Relaxed structures: Pm-3m NdB6(111) on Fm-3m Cu(111)

3 cells of NdB6(111) on 16 of Cu(111), with [11-2] along [10-1]; the film is strained by −0.1% and −0.1% in the plane and −0.1% along its normal. The learned potential PET-MAD placed the film on the substrate, for up to three pairs of terminations. DFT then relaxed up to 6 Å on each side of the interface, with the rest of the substrate held and the rest of the film rigid, and the same atoms of each slab alone.

The interface (90 B, 96 Cu and 15 Nd atoms), relaxed in r2SCAN+rVV10:
201
Lattice="10.0957 0 0 -5.0479 8.7432 0 0 0 35.84" pbc="T T F"
Cu 1.262 0.724 6.649
Cu 3.787 0.724 6.649
Cu 6.31 0.724 6.649
Cu 8.834 0.724 6.649
Cu 0.001 2.909 6.649
Cu 2.524 2.909 6.649
Cu 5.048 2.909 6.649
Cu 7.572 2.909 6.649
Cu -1.261 5.095 6.649
Cu 1.262 5.095 6.649
Cu 3.786 5.095 6.649
Cu 6.31 5.095 6.649
Cu -2.523 7.281 6.649
Cu 0.001 7.281 6.649
Cu 2.525 7.281 6.649
Cu 5.048 7.281 6.649
Cu 0 1.452 8.676
Cu 2.524 1.452 8.676
Cu 5.048 1.452 8.676
Cu 7.572 1.452 8.676
Cu -1.262 3.638 8.676
Cu 1.262 3.638 8.676
Cu 3.786 3.638 8.676
Cu 6.31 3.638 8.676
Cu -2.524 5.824 8.676
Cu 0 5.824 8.676
Cu 2.524 5.824 8.676
Cu 5.048 5.824 8.676
Cu -3.786 8.009 8.676
Cu -1.262 8.009 8.676
Cu 1.262 8.009 8.676
Cu 3.786 8.009 8.676
Cu 0.005 0.002 10.709
Cu 2.529 0.002 10.709
Cu 5.053 0.002 10.709
Cu 7.577 0.002 10.709
Cu -1.257 2.188 10.709
Cu 1.267 2.188 10.709
Cu 3.791 2.188 10.709
Cu 6.315 2.188 10.709
Cu -2.519 4.374 10.709
Cu 0.005 4.374 10.709
Cu 2.529 4.374 10.709
Cu 5.053 4.374 10.709
Cu -3.781 6.559 10.709
Cu -1.257 6.559 10.709
Cu 1.267 6.559 10.709
Cu 3.791 6.559 10.709
Cu 1.288 0.713 12.737
Cu 8.851 0.733 12.738
Cu 6.335 5.084 12.748
Cu 5.052 7.277 12.74
Cu 3.809 0.724 12.762
Cu 6.307 0.722 12.75
Cu 0.005 2.916 12.755
Cu 2.545 2.921 12.753
Cu 5.063 2.909 12.803
Cu 7.582 2.915 12.764
Cu -1.242 5.102 12.769
Cu 1.266 5.097 12.766
Cu 3.798 5.085 12.763
Cu -2.501 7.284 12.757
Cu 0.016 7.271 12.766
Cu 2.54 7.27 12.76
Cu 0.069 1.435 14.764
Cu 7.564 1.428 14.767
Cu 2.555 1.474 14.764
Cu 1.279 3.632 14.815
Cu -1.255 3.661 14.822
Cu -2.493 5.825 14.812
Cu 2.529 5.785 14.815
Cu 5.097 5.786 14.761
Cu -3.795 7.968 14.772
Cu -1.194 8.002 14.815
Cu 1.29 7.989 14.813
Cu 3.805 8.045 14.776
Cu 5.073 1.436 14.879
Cu 3.808 3.627 14.882
Cu 6.346 3.634 14.876
Cu 0.026 5.81 14.88
Cu -1.209 2.127 16.673
Cu 3.84 6.56 16.675
Cu -2.53 8.726 16.669
Cu 3.804 2.124 16.926
Cu 1.289 2.153 16.864
Cu 6.393 2.168 16.908
Cu 0.005 4.321 16.924
Cu 5.054 4.376 16.92
Cu 1.329 6.522 16.918
Cu -3.767 6.551 16.863
Cu -1.245 6.58 16.91
Cu -5.011 8.728 16.907
Cu 2.578 8.713 16.866
Cu 2.537 4.329 16.964
Cu -2.501 4.385 16.968
Cu 0.066 8.714 16.968
B 6.265 0.841 18.68
B 2.694 2.888 18.684
B 1.206 3.748 18.686
B 6.249 4.958 18.683
B -2.35 5.819 18.681
B 1.223 7.857 18.685
B 1.218 2.053 18.91
B -3.82 6.65 18.918
B 2.672 8.726 18.921
Nd 8.477 2.798 19.388
Nd 3.435 5.896 19.4
Nd -1.762 8.709 19.387
B 5.579 2.019 19.667
B 4.059 2.893 19.666
B 5.577 3.776 19.672
B 0.529 4.932 19.669
B -0.989 5.812 19.669
B 0.532 6.688 19.676
B 0.534 0.866 19.806
B -4.513 7.841 19.804
B 4.05 8.725 19.805
B 4.562 2.016 21.129
B 6.087 2.892 21.129
B 4.56 3.773 21.13
B -0.483 4.929 21.13
B 1.038 5.808 21.133
B -0.49 6.687 21.132
B -0.482 0.852 21.238
B 4.569 7.852 21.235
B -4.018 8.724 21.237
Nd 1.722 2.921 21.52
Nd -3.33 5.793 21.527
Nd 1.684 8.728 21.526
B 3.901 0.864 22.131
B 7.414 2.902 22.135
B -1.15 3.779 22.131
B 3.898 4.924 22.136
B 2.366 5.811 22.137
B -1.146 7.842 22.136
B -1.157 2.026 22.167
B 3.891 6.679 22.162
B -2.665 8.728 22.166
B 2.9 0.867 23.574
B 7.92 2.039 23.576
B -0.649 2.911 23.574
B -2.168 3.788 23.564
B 2.877 4.929 23.565
B 4.398 5.798 23.575
B 2.877 6.681 23.576
B -2.149 7.853 23.576
B -0.633 8.727 23.564
Nd 5.073 2.901 24.021
Nd 0.025 5.815 24.021
Nd -5.022 8.729 24.021
B 7.255 0.863 24.538
B 2.217 2.03 24.539
B 0.699 2.895 24.539
B 2.207 3.777 24.538
B -2.831 4.944 24.539
B 5.747 5.81 24.539
B -2.84 6.692 24.538
B 2.216 7.859 24.539
B 0.699 8.724 24.539
B 6.246 0.861 25.981
B 1.202 2.022 25.981
B 2.719 2.902 25.982
B 1.198 3.776 25.981
B 6.25 4.937 25.981
B -2.329 5.817 25.982
B -3.85 6.69 25.981
B 1.202 7.851 25.981
B 2.719 8.731 25.982
Nd -1.656 2.895 26.415
Nd 3.392 5.809 26.415
Nd -1.656 8.723 26.415
B 0.524 0.85 26.96
B 5.57 2.034 26.961
B 4.073 2.9 26.963
B 5.571 3.764 26.96
B 0.522 4.948 26.961
B -0.975 5.814 26.963
B 0.524 6.678 26.96
B -4.525 7.863 26.961
B 4.073 8.729 26.963
B -0.469 0.84 28.446
B 4.578 2.041 28.442
B 6.064 2.9 28.442
B 4.579 3.754 28.446
B -0.47 4.955 28.442
B 1.016 5.814 28.442
B -0.469 6.669 28.446
B 4.578 7.869 28.442
B -4.032 8.729 28.442
Nd 1.7 2.893 28.773
Nd -3.347 5.808 28.773
Nd 1.7 8.722 28.773
B 3.857 0.787 29.191
B -1.194 2.095 29.188
B 7.51 2.899 29.186
B -1.19 3.702 29.191
B 3.854 5.009 29.188
B 2.462 5.813 29.186
B 3.857 6.616 29.191
B -1.194 7.923 29.188
B -2.586 8.728 29.186

The strained slab of Pm-3m NdB6(111) alone (90 B and 15 Nd atoms), relaxed in r2SCAN+rVV10:
105
Lattice="10.0957 0 0 -5.0479 8.7432 0 0 0 24" pbc="T T F"
B 6.283 0.785 6.861
B 1.235 2.082 6.865
B 2.637 2.888 6.861
B 1.235 3.699 6.861
B 6.283 4.997 6.865
B -2.411 5.803 6.861
B -3.813 6.614 6.861
B 1.235 7.911 6.865
B 2.637 8.717 6.861
Nd 8.429 2.884 7.384
Nd 3.381 5.799 7.384
Nd -1.667 8.713 7.384
B 0.522 0.847 7.659
B 5.571 2.02 7.654
B 4.062 2.89 7.654
B 5.57 3.762 7.659
B 0.523 4.934 7.654
B -0.986 5.804 7.654
B 0.522 6.676 7.659
B -4.525 7.849 7.654
B 4.062 8.719 7.654
B -0.49 0.85 9.115
B 4.562 2.012 9.114
B 6.08 2.888 9.114
B 4.558 3.764 9.115
B -0.486 4.926 9.114
B 1.032 5.802 9.114
B -0.49 6.679 9.115
B 4.562 7.841 9.114
B -4.016 8.717 9.114
Nd 1.707 2.897 9.62
Nd -3.341 5.812 9.62
Nd 1.707 8.726 9.62
B 3.895 0.856 10.098
B -1.155 2.004 10.098
B 7.412 2.889 10.098
B -1.153 3.77 10.098
B 3.893 4.918 10.098
B 2.364 5.804 10.098
B 3.895 6.685 10.098
B -1.155 7.833 10.098
B -2.684 8.718 10.098
B 2.879 0.854 11.524
B 7.923 2.013 11.524
B -0.65 2.886 11.524
B -2.168 3.768 11.524
B 2.876 4.928 11.524
B 4.398 5.801 11.524
B 2.879 6.682 11.524
B -2.172 7.842 11.524
B -0.65 8.715 11.524
Nd 5.067 2.888 11.979
Nd 0.019 5.803 11.979
Nd -5.029 8.717 11.979
B 7.249 0.851 12.497
B 2.21 2.018 12.497
B 0.693 2.883 12.497
B 2.201 3.765 12.497
B -2.838 4.932 12.497
B 5.741 5.797 12.497
B -2.847 6.679 12.497
B 2.21 7.846 12.497
B 0.693 8.712 12.497
B 6.239 0.849 13.939
B 1.196 2.01 13.939
B 2.712 2.89 13.941
B 1.192 3.763 13.939
B 6.244 4.925 13.939
B -2.336 5.805 13.941
B -3.856 6.678 13.939
B 1.196 7.839 13.939
B 2.712 8.719 13.941
Nd -1.662 2.882 14.373
Nd 3.385 5.797 14.373
Nd -1.662 8.711 14.373
B 0.517 0.838 14.919
B 5.564 2.022 14.919
B 4.066 2.888 14.921
B 5.565 3.752 14.919
B 0.516 4.936 14.919
B -0.982 5.802 14.921
B 0.517 6.666 14.919
B -4.532 7.851 14.919
B 4.066 8.717 14.921
B -0.476 0.828 16.404
B 4.572 2.028 16.4
B 6.057 2.887 16.4
B 4.572 3.742 16.404
B -0.476 4.943 16.4
B 1.009 5.802 16.4
B -0.476 6.656 16.404
B 4.572 7.857 16.4
B -4.039 8.716 16.4
Nd 1.694 2.881 16.731
Nd 6.742 5.795 16.731
Nd 1.694 8.71 16.731
B 3.851 0.775 17.149
B -1.2 2.082 17.146
B 7.503 2.887 17.144
B -1.197 3.69 17.149
B 3.848 4.997 17.146
B 2.455 5.801 17.144
B 3.851 6.604 17.149
B -1.2 7.911 17.146
B -2.592 8.715 17.144
